Relaxed structures: Zn0.1875Mg0.8125S0.75Te0.25/Hg0.3125Zn0.6875S0.5Se0.5 on GaAs(001)

Each layer is strained to the substrate's lattice, and an alloy is one quasirandom cell.

Bulk Hg0.3125Zn0.6875S0.5Se0.5, strained in its (001) plane (5 Hg, 8 S, 8 Se and 11 Zn atoms), relaxed in r2SCAN+rVV10:
32
Lattice="7.9917 0 0 0 7.9917 0 0 0 11.3879" pbc="T T T"
Zn 3.986 0.079 0.536
Zn 4.039 3.934 0.599
Hg 0.098 7.973 0.597
Zn 7.944 4.001 0.659
S 5.976 3.959 1.906
Se 5.884 0.03 2.011
Se 2.015 4.096 2.036
Se 2.187 7.897 2.162
Hg 5.946 2.079 3.64
Hg 5.899 5.906 3.561
Zn 2.135 5.964 3.644
Hg 2.013 2.04 3.684
Se 0.102 6.098 5.013
S 7.955 1.906 5.173
S 3.91 5.956 5.172
S 4.009 2.02 5.288
Zn 4.028 7.967 6.449
Zn 7.914 0.034 6.523
Zn 3.983 4.011 6.5
Hg 7.991 4.004 6.615
S 5.953 7.989 7.835
Se 2.004 0.005 7.854
S 2.163 3.98 7.936
S 5.821 3.992 7.926
Zn 5.926 6.009 9.127
Zn 2.093 2.043 9.231
Zn 5.881 1.981 9.174
Zn 2.049 5.936 9.185
Se 7.979 2.126 10.475
Se 7.97 5.849 10.455
S 3.993 2.006 10.612
Se 4.005 5.997 10.628

A superlattice of the two layers (9 Hg, 19 Mg, 30 S, 12 Se, 6 Te and 20 Zn atoms), relaxed in r2SCAN:
96
Lattice="7.9917 0 0 0 7.9917 0 0 0 34.9094" pbc="T T T"
Mg 0.155 0.023 0.694
Mg 3.838 7.974 0.708
Mg 7.984 4.004 0.935
Mg 4.005 4.003 0.973
S 1.979 0.039 2.278
S 1.975 4.007 2.33
Te 6.01 7.917 2.33
S 6.023 3.996 2.393
Zn 1.895 2.012 3.559
Zn 6.15 2.089 3.746
Mg 1.991 6.028 3.716
Mg 6 5.801 4.048
S 0.092 2.016 5.084
Te 3.948 2.015 5.139
S 0.116 5.975 5.273
S 3.886 5.981 5.267
Mg 0.187 0.05 6.582
Mg 0.216 3.941 6.608
Mg 3.818 4.129 6.814
Mg 3.823 7.862 6.789
S 1.949 0.045 8.317
S 1.956 3.951 8.323
Te 6.062 4.004 8.272
Te 6.055 7.972 8.263
Zn 1.99 2.013 9.657
Mg 1.962 5.98 9.697
Mg 5.997 1.983 10.042
Mg 6.002 5.997 10.087
S 0.163 2.021 11.182
S 3.831 2.011 11.163
S 0.112 5.961 11.279
S 3.873 5.969 11.259
Mg 0.218 0.018 12.552
Mg 3.767 0.03 12.574
Mg 0.064 3.968 12.671
Mg 3.932 3.952 12.658
S 5.996 3.95 14.008
Te 6.005 0.007 14.099
S 1.999 3.98 14.122
S 1.972 0.039 14.209
Zn 1.886 2.05 15.433
Zn 6.116 2.161 15.517
Mg 5.972 5.758 15.646
Mg 2.012 5.963 15.559
S 0.032 2.181 16.869
S 0.023 5.815 16.932
Te 3.967 2.041 16.988
S 3.974 5.926 17.035
Hg 0.058 0.028 18.243
Zn 3.983 7.828 18.347
Zn 0.002 4.004 18.383
Zn 4.008 4.129 18.528
S 6.03 4 19.691
Se 5.913 7.979 19.77
Se 1.973 4.12 19.894
Se 2.117 7.846 19.903
Hg 2.022 1.989 21.433
Hg 5.929 2.075 21.368
Hg 5.956 5.911 21.388
Zn 2.076 5.986 21.48
S 7.946 1.899 22.92
S 3.911 5.965 22.938
Se 0.1 6.099 22.889
S 4.012 2.017 23.039
Zn 4.026 7.971 24.217
Zn 7.914 0.074 24.327
Zn 3.974 4.012 24.264
Hg 7.989 3.951 24.417
Se 2.012 0.024 25.638
S 5.94 0.011 25.607
S 2.17 3.978 25.724
S 5.804 3.989 25.703
Zn 5.919 6.02 26.885
Zn 2.098 2.048 27.033
Zn 5.861 1.979 26.951
Zn 2.051 5.945 26.961
Se 7.963 2.12 28.246
Se 7.96 5.87 28.215
S 3.999 1.995 28.407
Se 4.012 6.021 28.405
Zn 3.984 0.08 29.749
Zn 4.075 3.942 29.737
Zn 7.903 4.012 29.792
Hg 0.102 7.974 29.775
S 5.975 3.977 31.084
Se 2.014 4.108 31.096
Se 5.898 0.042 31.221
Se 2.171 7.92 31.365
Zn 2.116 5.904 32.75
Hg 1.997 2.139 32.809
Hg 5.966 2.096 32.842
Hg 5.892 5.922 32.774
Se 0.139 5.927 34.175
S 3.852 5.901 34.308
S 3.98 2.073 34.429
S 7.99 2.082 34.377
